Relaxed structures from a DFT study of Rh substituting for Al at the coincidence interface of RhAl(110) with O-terminated α-quartz SiO2(0001)

They can include metastable forms and reference structures, such as a clean host or a free molecule. Learned potentials proposed many of the starting structures, and made any amorphous part.

A periodic cell (Al60O72Rh62Si30), relaxed in r2SCAN with the first 38 atoms held:
224
Lattice="0 8.4245 0 -14.8926 0 0 0.5693 0.2004 23.4122" pbc="T T T"
Al -10.177 3.389 0.026
Al -4.3 7.672 0.021
Rh -2.67 1.131 0.125
Al -13.15 7.569 0.123
Rh -14.691 1.071 0.217
Rh -8.863 1.084 0.192
Rh -11.723 1.167 0.22
Rh -5.828 1.233 0.186
Rh -11.788 5.259 0.218
Rh -14.634 5.407 0.199
Rh -8.808 5.444 0.193
Rh -5.75 5.397 0.224
Rh -2.781 5.425 0.198
Si -7.641 7.001 20.704
Si -2.621 7.114 20.727
Si -10.2 2.523 20.787
Si -0.187 2.791 20.788
Si -5.125 2.963 20.756
Si -12.622 6.789 20.821
O -1.437 8.027 21.31
O -3.936 3.695 21.536
O -11.61 2.44 21.59
O -14.025 6.661 21.62
O -8.972 6.839 21.62
O -6.437 7.47 21.654
O -1.427 2.673 21.831
O -6.325 2.757 21.832
O -9.073 2.814 21.922
O -14.063 3.468 21.922
O -3.625 6.866 21.979
O -11.574 7.216 22.04
Al -0.347 7.653 22.608
Al -12.498 3.417 22.828
Al -9.851 7.687 22.899
Al -3.614 3.521 23.243
Al -6.742 3.625 23.315
Al -0.682 3.595 23.274
Al -6.664 7.776 23.361
Al -1.282 1.242 2.146
Al -7.274 1.262 2.138
Al -4.251 1.27 2.084
Rh -2.764 3.341 2.111
Rh -14.685 3.367 2.129
Al -7.25 5.485 2.132
Al -1.292 5.473 2.118
Al -13.2 1.262 2.173
Al -10.223 1.252 2.177
Rh -11.702 3.348 2.187
Rh -8.715 3.377 2.16
Rh -5.753 3.373 2.156
Al -13.194 5.452 2.196
Al -10.227 5.48 2.17
Al -4.259 5.47 2.154
Rh -14.698 7.543 2.192
Rh -11.678 7.568 2.185
Rh -8.726 7.583 2.187
Rh -5.752 7.598 2.161
Rh -2.783 7.598 2.164
Al -13.192 3.363 4.221
Al -10.218 3.374 4.228
Al -7.226 3.378 4.227
Al -4.26 3.366 4.196
Al -1.273 3.366 4.183
Rh -2.77 5.466 4.243
Al -13.19 7.577 4.216
Al -7.248 7.59 4.221
Al -4.249 7.592 4.21
Al -1.291 7.575 4.226
Rh -14.682 1.257 4.258
Rh -11.699 1.266 4.289
Rh -8.725 1.288 4.281
Rh -5.749 1.271 4.252
Rh -2.772 1.277 4.251
Rh -14.686 5.472 4.274
Rh -11.697 5.482 4.287
Rh -8.719 5.481 4.28
Rh -5.749 5.491 4.266
Al -10.197 7.584 4.255
Rh -14.675 3.371 6.31
Rh -11.695 3.383 6.343
Rh -8.724 3.39 6.344
Rh -5.745 3.381 6.331
Rh -2.767 3.374 6.297
Rh -14.671 7.586 6.323
Rh -11.701 7.592 6.346
Rh -5.755 7.596 6.324
Rh -2.771 7.583 6.313
Al -13.183 1.264 6.381
Al -10.204 1.275 6.402
Al -7.23 1.274 6.386
Al -4.266 1.269 6.365
Al -1.279 1.26 6.359
Al -13.185 5.483 6.387
Al -10.203 5.485 6.4
Al -7.232 5.491 6.392
Al -4.253 5.482 6.372
Al -1.279 5.48 6.363
Rh -8.714 7.601 6.351
Rh -14.652 1.25 8.432
Rh -2.763 1.241 8.395
Rh -11.689 1.285 8.442
Rh -5.745 1.262 8.437
Al -1.264 3.347 8.373
Al -13.192 3.38 8.431
Al -7.247 3.377 8.436
Al -4.268 3.395 8.425
Rh -14.672 5.492 8.412
Rh -2.772 5.478 8.415
Al -4.314 7.56 8.435
Al -1.228 7.596 8.436
Rh -8.717 1.274 8.457
Al -10.199 3.388 8.49
Rh -11.694 5.474 8.46
Rh -8.705 5.509 8.454
Rh -5.763 5.499 8.458
Al -13.194 7.58 8.48
Al -10.223 7.593 8.45
Al -7.213 7.617 8.517
Rh -2.759 3.361 10.333
Rh 0.151 3.439 10.339
Rh -2.74 7.546 10.345
Rh -11.749 3.286 10.406
Rh -8.688 3.344 10.408
Rh -5.732 3.269 10.406
Rh -8.761 7.537 10.409
Rh -11.725 7.555 10.399
Rh 0.2 7.426 10.502
Rh -5.689 7.694 10.548
Al -13.288 1.243 10.707
Al -4.097 1.25 10.718
Al -10.233 1.321 10.694
Rh -1.324 1.256 10.685
Al -7.152 5.591 10.669
Al -13.185 5.449 10.77
Al -1.39 5.408 10.818
Al -10.156 5.465 10.768
Rh -4.185 5.455 10.798
Al -7.183 1.27 10.942
O -9.837 0.309 12.122
O -12.611 4.493 12.186
O -7.103 4.648 12.188
O -13.39 1.509 12.432
O -10.343 5.668 12.508
O -4.077 1.455 12.565
Al -1.778 7.468 12.565
O -7.591 1.461 12.658
Al -4.029 3.302 12.687
O -1.424 5.663 12.696
O -4.608 5.077 12.834
O -5.462 7.642 12.761
O -0.202 8.022 12.977
Si -8.769 0.588 13.333
Si -11.459 4.828 13.305
Si -6.106 4.779 13.441
Si -4.506 0.197 13.521
O -2.533 3.376 13.525
Si -13.961 0.579 13.596
O -10.74 3.514 13.926
Si -1.628 4.609 13.937
O -8.159 7.639 13.934
O -5.523 3.278 14.008
O -2.998 7.822 13.979
O -12.757 8.118 14.232
O -0.231 4.024 14.492
O -12.196 5.568 14.541
O -9.561 1.284 14.565
O -6.843 5.482 14.684
O 0.234 1.411 14.794
O -4.941 0.91 14.914
O -2.32 5.508 15.099
Si -10.295 2.584 15.16
Si -7.745 6.753 15.2
Si -12.656 6.908 15.293
Si -5.381 2.386 15.404
Si -0.188 2.769 15.525
Si -2.796 6.987 15.464
O -11.622 2.215 16.011
O -9.103 6.344 15.987
O -14.107 6.732 15.994
O -6.815 2.363 16.081
O -4.23 6.951 16.138
O -1.644 2.57 16.191
O -9.263 3.291 16.2
O -4.246 3.055 16.334
O -6.803 7.524 16.269
O -11.579 7.226 16.448
O -1.656 7.685 16.358
O -14.024 3.126 16.678
Si -7.927 3.009 17.059
Si -10.12 6.983 17.078
Si -0.275 7.218 17.104
Si -5.457 7.335 17.131
Si -12.538 2.81 17.195
Si -2.86 2.921 17.181
O -7.403 4.408 17.649
O -9.615 8.423 17.597
O -11.953 4.189 17.784
O -5.152 0.311 17.872
O 0.269 8.485 17.945
O -2.553 4.296 17.974
O -0.546 5.982 18.101
O -5.559 6.14 18.2
O -2.988 1.729 18.256
O -8.131 1.996 18.293
O -12.605 1.722 18.384
O -10.213 6.017 18.379
Si -6.464 4.967 18.84
Si -8.869 0.681 18.85
Si -4.049 0.751 18.978
Si -11.119 4.84 18.997
Si -1.431 4.934 18.952
Si -13.623 0.677 19.055
O -5.544 3.785 19.42
O -0.463 3.772 19.542
O -3.301 7.838 19.457
O -7.829 8.068 19.495
O -10.201 3.733 19.71
O -12.719 7.94 19.71
O -9.911 1.134 20.01
O -7.358 5.554 20.038
O -12.144 5.425 20.12
O 0.427 1.422 20.217
O -4.717 1.479 20.236
O -2.106 5.676 20.2

A periodic cell (Al60O72Rh62Si30), relaxed in r2SCAN with the first 38 atoms held:
224
Lattice="0 8.4245 0 -14.8926 0 0 0.5693 0.2004 23.4122" pbc="T T T"
Al -10.177 3.389 0.026
Al -4.3 7.672 0.021
Rh -2.67 1.131 0.125
Al -13.15 7.569 0.123
Rh -14.691 1.071 0.217
Rh -8.863 1.084 0.192
Rh -11.723 1.167 0.22
Rh -5.828 1.233 0.186
Rh -11.788 5.259 0.218
Rh -14.634 5.407 0.199
Rh -8.808 5.444 0.193
Rh -5.75 5.397 0.224
Rh -2.781 5.425 0.198
Si -7.641 7.001 20.704
Si -2.621 7.114 20.727
Si -10.2 2.523 20.787
Si -0.187 2.791 20.788
Si -5.125 2.963 20.756
Si -12.622 6.789 20.821
O -1.437 8.027 21.31
O -3.936 3.695 21.536
O -11.61 2.44 21.59
O -14.025 6.661 21.62
O -8.972 6.839 21.62
O -6.437 7.47 21.654
O -1.427 2.673 21.831
O -6.325 2.757 21.832
O -9.073 2.814 21.922
O -14.063 3.468 21.922
O -3.625 6.866 21.979
O -11.574 7.216 22.04
Al -0.347 7.653 22.608
Al -12.498 3.417 22.828
Al -9.851 7.687 22.899
Al -3.614 3.521 23.243
Al -6.742 3.625 23.315
Al -0.682 3.595 23.274
Al -6.664 7.776 23.361
Al -7.28 1.266 2.135
Al -4.255 1.276 2.084
Al -1.287 1.25 2.144
Rh -2.769 3.349 2.11
Rh -14.693 3.374 2.127
Al -7.253 5.491 2.131
Al -1.296 5.481 2.119
Al -13.205 1.269 2.171
Al -10.225 1.256 2.174
Rh -11.707 3.353 2.183
Rh -8.719 3.381 2.158
Rh -5.76 3.377 2.155
Al -13.201 5.459 2.197
Al -10.233 5.485 2.17
Al -4.263 5.477 2.156
Rh -14.705 7.55 2.187
Rh -11.684 7.573 2.186
Rh -8.732 7.586 2.187
Rh -5.757 7.604 2.162
Rh -2.789 7.605 2.163
Rh -14.691 1.274 4.248
Rh -5.763 1.28 4.249
Rh -2.78 1.294 4.244
Al -13.203 3.377 4.215
Al -10.223 3.381 4.223
Al -7.238 3.386 4.226
Al -4.269 3.379 4.192
Al -1.283 3.382 4.19
Rh -2.778 5.479 4.239
Al -13.199 7.585 4.214
Al -7.258 7.595 4.222
Al -4.26 7.601 4.21
Al -1.298 7.586 4.225
Rh -11.702 1.274 4.281
Rh -8.733 1.292 4.281
Rh -14.699 5.485 4.268
Rh -11.707 5.487 4.285
Rh -8.728 5.486 4.279
Rh -5.76 5.5 4.266
Al -10.207 7.589 4.258
Al -13.17 1.281 6.348
Al -4.304 1.282 6.336
Rh -14.683 3.403 6.292
Rh -11.698 3.395 6.335
Rh -8.736 3.395 6.346
Rh -5.768 3.396 6.333
Rh -2.791 3.401 6.287
Rh -14.661 7.601 6.3
Rh -11.707 7.596 6.347
Rh -5.777 7.6 6.333
Rh -2.797 7.593 6.294
Al -1.287 1.248 6.373
Al -10.212 1.279 6.403
Al -7.246 1.279 6.391
Al -13.204 5.497 6.394
Al -10.217 5.493 6.396
Al -7.248 5.498 6.396
Al -4.266 5.495 6.371
Al -1.289 5.527 6.408
Rh -8.725 7.603 6.356
Rh -2.858 1.303 8.325
Al -1.3 3.379 8.347
Rh -11.692 1.284 8.437
Rh -14.603 1.353 8.359
Al -13.18 3.414 8.424
Al -7.265 3.387 8.442
Al -4.302 3.401 8.427
Rh -2.805 5.496 8.423
Al -4.304 7.602 8.427
Rh -8.727 1.272 8.463
Rh -5.776 1.268 8.458
Al -10.222 3.387 8.485
Rh -14.666 5.485 8.466
Rh -11.703 5.485 8.464
Rh -8.728 5.511 8.453
Rh -5.767 5.509 8.473
Al -13.281 7.609 8.508
Al -10.248 7.603 8.451
Al -7.226 7.613 8.531
Rh -1.228 7.668 8.54
Rh 0.091 3.34 10.318
Rh -2.796 3.367 10.345
Rh -11.769 3.257 10.412
Rh -8.723 3.331 10.402
Rh -5.764 3.288 10.416
Rh -2.83 7.407 10.428
Rh -11.77 7.54 10.397
Rh -8.794 7.527 10.41
Rh -1.332 1.115 10.488
Rh -5.699 7.572 10.568
Al -13.339 1.218 10.728
Al -4.101 1.204 10.695
Al -10.263 1.29 10.697
Al -7.273 5.556 10.675
Rh 0.184 7.345 10.654
Al -13.208 5.372 10.783
Al -10.195 5.45 10.77
Al -7.191 1.235 10.906
Al -1.359 5.336 10.855
Al -4.284 5.437 10.889
O -9.843 0.297 12.129
O -12.629 4.434 12.206
O -7.095 4.623 12.196
O -13.353 1.422 12.46
O -4.069 1.396 12.543
O -10.379 5.649 12.51
O -7.575 1.429 12.629
Al -1.75 7.42 12.594
Al -3.979 3.226 12.658
O -4.597 5.052 12.7
O -1.463 5.593 12.723
O -5.462 7.593 12.81
O -0.14 7.889 13.04
Si -8.753 0.568 13.322
Si -11.473 4.787 13.314
Si -6.069 4.77 13.42
Si -4.485 0.159 13.531
Si -13.93 0.505 13.627
O -2.584 3.341 13.643
O -10.73 3.48 13.921
O -8.151 7.612 13.918
O -5.461 3.292 13.992
Si -1.639 4.564 13.986
O -2.973 7.801 14.004
O -12.71 8.085 14.283
O -0.23 3.972 14.498
O -9.518 1.271 14.566
O -12.203 5.514 14.561
O -6.78 5.487 14.671
O 0.234 1.355 14.798
O -4.907 0.915 14.908
O -2.286 5.5 15.145
Si -10.265 2.565 15.158
Si -7.708 6.746 15.188
Si -12.633 6.859 15.324
Si -5.338 2.394 15.395
Si -0.166 2.72 15.533
Si -2.766 6.982 15.495
O -11.576 2.19 16.031
O -9.055 6.328 15.991
O -14.086 6.699 16.026
O -6.779 2.385 16.058
O -1.608 2.533 16.232
O -9.231 3.292 16.181
O -4.203 6.949 16.16
O -6.772 7.532 16.249
O -4.214 3.054 16.341
O -1.63 7.689 16.381
O -11.546 7.165 16.469
O -13.984 3.094 16.663
Si -7.899 3.009 17.044
Si -10.077 6.959 17.084
Si -0.248 7.22 17.124
Si -5.442 7.342 17.135
Si -12.502 2.803 17.198
Si -2.833 2.917 17.196
O -7.387 4.408 17.646
O -9.596 8.412 17.591
O -11.928 4.195 17.772
O -5.142 0.322 17.87
O 0.306 8.501 17.936
O -2.528 4.306 17.967
O -0.527 6.005 18.143
O -5.561 6.152 18.208
O -2.981 1.744 18.287
O -8.109 1.987 18.27
O -12.576 1.738 18.408
O -10.167 6.004 18.392
Si -8.856 0.682 18.842
Si -6.458 4.971 18.842
Si -4.047 0.755 18.986
Si -11.103 4.844 18.995
Si -1.421 4.942 18.962
Si -13.603 0.69 19.061
O -5.537 3.788 19.421
O -0.456 3.775 19.545
O -3.302 7.838 19.458
O -7.821 8.07 19.496
O -10.197 3.733 19.715
O -12.709 7.948 19.719
O -9.899 1.142 19.999
O -7.357 5.553 20.039
O -12.139 5.432 20.108
O 0.429 1.424 20.217
O -4.724 1.475 20.244
O -2.112 5.671 20.208

A periodic cell (Al60O72Rh62Si30), relaxed in r2SCAN with the first 38 atoms held:
224
Lattice="0 8.4245 0 -14.8926 0 0 0.5693 0.2004 23.4122" pbc="T T T"
Al -10.177 3.389 0.026
Al -4.3 7.672 0.021
Rh -2.67 1.131 0.125
Al -13.15 7.569 0.123
Rh -14.691 1.071 0.217
Rh -8.863 1.084 0.192
Rh -11.723 1.167 0.22
Rh -5.828 1.233 0.186
Rh -11.788 5.259 0.218
Rh -14.634 5.407 0.199
Rh -8.808 5.444 0.193
Rh -5.75 5.397 0.224
Rh -2.781 5.425 0.198
Si -7.641 7.001 20.704
Si -2.621 7.114 20.727
Si -10.2 2.523 20.787
Si -0.187 2.791 20.788
Si -5.125 2.963 20.756
Si -12.622 6.789 20.821
O -1.437 8.027 21.31
O -3.936 3.695 21.536
O -11.61 2.44 21.59
O -14.025 6.661 21.62
O -8.972 6.839 21.62
O -6.437 7.47 21.654
O -1.427 2.673 21.831
O -6.325 2.757 21.832
O -9.073 2.814 21.922
O -14.063 3.468 21.922
O -3.625 6.866 21.979
O -11.574 7.216 22.04
Al -0.347 7.653 22.608
Al -12.498 3.417 22.828
Al -9.851 7.687 22.899
Al -3.614 3.521 23.243
Al -6.742 3.625 23.315
Al -0.682 3.595 23.274
Al -6.664 7.776 23.361
Al -1.285 1.24 2.146
Al -7.275 1.261 2.14
Al -4.254 1.268 2.085
Rh -2.768 3.34 2.11
Rh -14.687 3.365 2.127
Al -7.25 5.486 2.135
Al -1.294 5.472 2.12
Al -13.2 1.263 2.172
Al -10.222 1.253 2.178
Rh -11.703 3.35 2.187
Rh -8.714 3.378 2.161
Rh -5.754 3.372 2.155
Al -13.197 5.452 2.197
Al -10.227 5.48 2.171
Al -4.261 5.47 2.156
Rh -14.7 7.541 2.19
Rh -11.678 7.569 2.183
Rh -8.726 7.583 2.188
Rh -5.753 7.597 2.161
Rh -2.787 7.597 2.163
Rh -2.778 1.271 4.246
Al -13.199 3.365 4.223
Al -10.217 3.376 4.229
Al -7.229 3.379 4.228
Al -4.265 3.365 4.196
Al -1.27 3.365 4.178
Rh -2.774 5.466 4.241
Al -13.19 7.576 4.211
Al -7.246 7.59 4.224
Al -4.253 7.588 4.218
Al -1.298 7.571 4.224
Rh -14.682 1.254 4.254
Rh -11.701 1.268 4.288
Rh -8.726 1.288 4.285
Rh -5.75 1.265 4.251
Rh -14.69 5.472 4.276
Rh -11.7 5.482 4.285
Rh -8.72 5.483 4.282
Rh -5.75 5.496 4.267
Al -10.199 7.585 4.253
Al -1.276 1.252 6.343
Rh -14.681 3.372 6.32
Rh -11.7 3.386 6.34
Rh -8.731 3.395 6.35
Rh -5.762 3.381 6.313
Rh -2.755 3.362 6.266
Rh -14.672 7.583 6.318
Rh -11.704 7.596 6.341
Rh -5.757 7.594 6.333
Rh -2.779 7.568 6.305
Al -13.187 1.267 6.376
Al -10.206 1.279 6.402
Al -7.229 1.276 6.397
Al -4.285 1.297 6.399
Al -4.258 5.442 6.418
Al -13.191 5.483 6.384
Al -10.209 5.489 6.394
Al -7.229 5.493 6.403
Al -1.291 5.474 6.376
Rh -8.717 7.602 6.353
Rh -2.748 1.178 8.357
Rh -14.661 1.262 8.422
Rh -11.699 1.292 8.439
Al -1.352 3.333 8.403
Al -13.2 3.385 8.425
Al -7.203 3.386 8.444
Rh -14.669 5.492 8.424
Rh -2.743 5.506 8.43
Al -10.229 7.603 8.443
Al -4.321 7.578 8.44
Al -1.211 7.594 8.431
Rh -5.775 1.247 8.494
Rh -8.727 1.282 8.46
Al -10.208 3.392 8.479
Rh -4.219 3.373 8.509
Rh -11.702 5.483 8.455
Rh -8.724 5.515 8.453
Rh -5.768 5.53 8.496
Al -13.199 7.591 8.467
Al -7.234 7.614 8.523
Rh 0.129 3.423 10.329
Rh -11.757 3.301 10.399
Rh -8.701 3.357 10.393
Rh -2.739 7.509 10.356
Rh -11.734 7.567 10.393
Rh -8.781 7.558 10.414
Rh -5.752 3.379 10.504
Rh -2.72 3.486 10.52
Rh 0.209 7.491 10.49
Rh -5.704 7.617 10.571
Al -13.285 1.274 10.73
Al -10.246 1.336 10.695
Al -4.093 1.272 10.673
Rh -1.344 1.275 10.669
Al -7.265 5.596 10.678
Al -13.193 5.462 10.76
Al -10.176 5.48 10.763
Al -1.265 5.475 10.805
Al -7.169 1.288 10.933
Al -4.259 5.549 10.923
O -9.849 0.337 12.13
O -12.63 4.508 12.183
O -7.069 4.628 12.192
O -4.102 1.42 12.546
O -13.358 1.502 12.459
O -10.36 5.68 12.505
Al -1.768 7.512 12.561
O -7.581 1.465 12.655
Al -4.092 3.249 12.673
O -4.592 5.123 12.749
O -1.391 5.699 12.684
O -5.497 7.613 12.805
O -0.21 8.046 13.045
Si -8.771 0.608 13.332
Si -11.471 4.831 13.299
O -2.513 3.389 13.357
Si -6.072 4.834 13.435
Si -4.521 0.18 13.524
Si -13.942 0.584 13.625
O -10.738 3.519 13.91
Si -1.633 4.611 13.88
O -8.175 7.654 13.937
O -5.465 3.341 14.017
O -3.013 7.818 13.981
O -12.741 8.111 14.25
O -0.256 4.021 14.473
O -12.2 5.554 14.549
O -9.554 1.305 14.57
O -6.817 5.52 14.676
O 0.282 1.43 14.832
O -4.947 0.936 14.902
O -2.39 5.462 15.043
Si -10.308 2.599 15.156
Si -7.742 6.777 15.2
Si -12.649 6.896 15.303
Si -5.38 2.406 15.405
Si -2.812 6.953 15.445
Si -0.19 2.786 15.527
O -11.646 2.239 15.995
O -6.83 2.402 16.041
O -9.088 6.342 15.991
O -14.098 6.718 16.005
O -4.242 6.942 16.128
O -1.663 2.573 16.159
O -9.284 3.303 16.209
O -6.804 7.549 16.27
O -1.658 7.626 16.338
O -4.253 3.059 16.351
O -11.57 7.208 16.456
O -14.044 3.175 16.689
Si -7.937 3.019 17.049
Si -10.11 6.976 17.083
Si -0.275 7.203 17.104
Si -5.458 7.341 17.131
Si -12.556 2.825 17.189
Si -2.856 2.922 17.18
O -7.405 4.411 17.648
O -9.612 8.42 17.595
O -11.954 4.192 17.791
O -5.139 0.318 17.863
O 0.248 8.483 17.94
O -2.542 4.3 17.964
O -0.534 5.979 18.115
O -5.567 6.147 18.199
O -2.972 1.73 18.254
O -8.118 1.988 18.272
O -12.626 1.718 18.36
O -10.2 6.011 18.383
Si -8.863 0.682 18.845
Si -6.466 4.969 18.84
Si -13.635 0.673 19.047
Si -4.04 0.754 18.975
Si -11.115 4.84 19
Si -1.428 4.934 18.956
O -5.543 3.788 19.42
O -0.464 3.77 19.543
O -3.298 7.838 19.455
O -7.825 8.069 19.494
O -10.197 3.731 19.709
O -12.729 7.937 19.704
O -9.906 1.139 20.002
O -7.36 5.554 20.038
O -12.139 5.426 20.122
O 0.424 1.422 20.213
O -4.713 1.483 20.229
O -2.112 5.674 20.199

A periodic cell (Al60O72Rh62Si30), relaxed in r2SCAN with the first 38 atoms held:
224
Lattice="0 8.4245 0 -14.8926 0 0 0.5693 0.2004 23.4122" pbc="T T T"
Al -10.177 3.389 0.026
Al -4.3 7.672 0.021
Rh -2.67 1.131 0.125
Al -13.15 7.569 0.123
Rh -14.691 1.071 0.217
Rh -8.863 1.084 0.192
Rh -11.723 1.167 0.22
Rh -5.828 1.233 0.186
Rh -11.788 5.259 0.218
Rh -14.634 5.407 0.199
Rh -8.808 5.444 0.193
Rh -5.75 5.397 0.224
Rh -2.781 5.425 0.198
Si -7.641 7.001 20.704
Si -2.621 7.114 20.727
Si -10.2 2.523 20.787
Si -0.187 2.791 20.788
Si -5.125 2.963 20.756
Si -12.622 6.789 20.821
O -1.437 8.027 21.31
O -3.936 3.695 21.536
O -11.61 2.44 21.59
O -14.025 6.661 21.62
O -8.972 6.839 21.62
O -6.437 7.47 21.654
O -1.427 2.673 21.831
O -6.325 2.757 21.832
O -9.073 2.814 21.922
O -14.063 3.468 21.922
O -3.625 6.866 21.979
O -11.574 7.216 22.04
Al -0.347 7.653 22.608
Al -12.498 3.417 22.828
Al -9.851 7.687 22.899
Al -3.614 3.521 23.243
Al -6.742 3.625 23.315
Al -0.682 3.595 23.274
Al -6.664 7.776 23.361
Al -1.293 1.237 2.142
Al -7.283 1.259 2.138
Al -4.263 1.267 2.083
Rh -2.778 3.337 2.108
Rh -14.697 3.362 2.125
Al -7.26 5.482 2.132
Al -1.301 5.467 2.116
Al -10.23 1.247 2.177
Al -13.206 1.257 2.171
Rh -11.712 3.342 2.184
Rh -8.724 3.374 2.162
Rh -5.767 3.37 2.157
Al -13.202 5.447 2.194
Al -10.235 5.475 2.17
Al -4.271 5.466 2.152
Rh -14.71 7.538 2.185
Rh -11.686 7.564 2.183
Rh -8.736 7.579 2.188
Rh -5.765 7.596 2.161
Rh -2.798 7.593 2.161
Rh -14.699 1.249 4.246
Rh -2.794 1.271 4.244
Al -13.209 3.355 4.215
Al -10.233 3.368 4.229
Al -7.243 3.374 4.233
Al -4.283 3.362 4.195
Al -1.293 3.358 4.178
Rh -2.793 5.46 4.236
Al -13.206 7.568 4.207
Al -7.265 7.586 4.226
Al -4.274 7.586 4.207
Al -1.311 7.567 4.215
Rh -11.713 1.256 4.287
Rh -8.74 1.283 4.285
Rh -5.769 1.268 4.256
Rh -14.706 5.463 4.264
Rh -11.714 5.473 4.283
Rh -8.736 5.475 4.284
Rh -5.771 5.488 4.268
Al -10.21 7.576 4.253
Al -1.302 1.252 6.344
Rh -14.705 3.359 6.293
Rh -11.719 3.373 6.335
Rh -5.773 3.381 6.345
Rh -2.804 3.362 6.288
Al -1.32 5.467 6.348
Rh -14.697 7.573 6.302
Rh -11.723 7.578 6.337
Rh -5.78 7.59 6.337
Rh -2.803 7.578 6.297
Al -13.206 1.256 6.367
Al -10.224 1.268 6.405
Al -7.251 1.269 6.398
Al -4.299 1.264 6.363
Rh -8.745 3.385 6.352
Al -13.214 5.466 6.379
Al -10.233 5.476 6.404
Al -7.257 5.488 6.403
Al -4.286 5.475 6.366
Rh -8.737 7.595 6.357
Rh -2.801 1.233 8.375
Rh 0.203 1.249 8.398
Rh -11.722 1.286 8.423
Al -1.325 3.333 8.356
Al -13.214 3.38 8.427
Al -4.282 3.369 8.441
Rh -2.812 5.476 8.375
Rh 0.167 5.452 8.394
Al -13.225 7.546 8.433
Al -10.253 7.598 8.45
Al -4.331 7.576 8.444
Al -1.278 7.584 8.389
Rh -8.737 1.267 8.467
Rh -5.768 1.262 8.461
Al -10.237 3.37 8.494
Al -7.274 3.38 8.454
Rh -11.721 5.461 8.466
Rh -8.743 5.509 8.458
Rh -5.775 5.495 8.477
Al -7.239 7.606 8.532
Rh 0.09 3.357 10.309
Rh -2.749 7.466 10.349
Rh -11.798 3.263 10.446
Rh -8.741 3.346 10.408
Rh -5.753 3.305 10.419
Rh -2.802 3.471 10.377
Rh -8.805 7.543 10.42
Rh 0.163 7.532 10.389
Rh -11.786 7.632 10.363
Rh -5.713 7.611 10.554
Al -4.07 1.23 10.688
Al -10.291 1.3 10.714
Rh -1.328 1.257 10.65
Al -10.275 5.474 10.74
Al -7.283 5.567 10.663
Al -13.348 1.244 10.771
Rh -13.337 5.428 10.781
Al -1.236 5.432 10.823
Al -7.2 1.274 10.926
Al -4.267 5.525 10.875
O -9.819 0.332 12.142
O -12.518 4.213 12.222
O -7.106 4.668 12.199
O -13.434 1.403 12.492
O -4.09 1.425 12.536
O -10.453 5.762 12.464
Al -1.712 7.523 12.573
O -7.565 1.469 12.655
Al -4.029 3.255 12.657
O -4.602 5.093 12.678
O -1.414 5.678 12.671
O -5.483 7.615 12.782
Si -8.75 0.615 13.348
Si -11.442 4.811 13.305
Si -6.071 4.826 13.412
O -0.279 7.998 13.354
Si -4.512 0.179 13.516
O -2.526 3.389 13.474
Si -13.957 0.548 13.732
Si -1.622 4.622 13.91
O -5.453 3.342 13.992
O -10.565 3.616 13.962
O -8.153 7.659 13.95
O -3.023 7.821 13.973
O -12.711 8.103 14.308
O -0.233 4.046 14.486
O -12.255 5.518 14.512
O -9.535 1.318 14.58
O -6.769 5.53 14.673
O -4.949 0.939 14.887
O -14.5 1.486 14.932
O -2.351 5.503 15.064
Si -10.263 2.62 15.184
Si -7.705 6.776 15.205
Si -12.64 6.854 15.317
Si -5.359 2.417 15.387
Si -2.785 6.993 15.449
Si -0.149 2.838 15.569
O -11.644 2.291 15.965
O -6.803 2.416 16.041
O -9.042 6.327 16.005
O -14.076 6.691 16.049
O -4.209 6.965 16.149
O -1.619 2.6 16.197
O -4.226 3.059 16.332
O -9.264 3.277 16.281
O -6.776 7.554 16.274
O -1.636 7.669 16.346
O -11.534 7.127 16.456
O -14.02 3.267 16.735
Si -7.894 3.011 17.078
Si -10.072 6.962 17.088
Si -0.265 7.214 17.114
Si -5.434 7.353 17.14
Si -12.532 2.859 17.188
Si -2.841 2.934 17.184
O -9.6 8.427 17.582
O -7.377 4.414 17.66
O -11.894 4.206 17.793
O -5.134 0.332 17.872
O 0.268 8.494 17.946
O -2.554 4.312 17.977
O -0.553 6.003 18.136
O -5.549 6.161 18.213
O -12.605 1.73 18.345
O -2.967 1.743 18.262
O -8.063 1.974 18.297
O -10.15 6.028 18.415
Si -8.853 0.682 18.84
Si -6.444 4.98 18.849
Si -13.613 0.688 19.043
Si -4.031 0.763 18.98
Si -11.079 4.858 19.012
Si -1.435 4.941 18.964
O -5.527 3.792 19.421
O -0.469 3.775 19.548
O -3.291 7.844 19.456
O -7.829 8.058 19.492
O -10.175 3.745 19.73
O -12.716 7.949 19.713
O -9.903 1.147 19.99
O -12.127 5.433 20.12
O -7.344 5.552 20.05
O 0.443 1.433 20.212
O -4.707 1.482 20.24
O -2.117 5.669 20.216
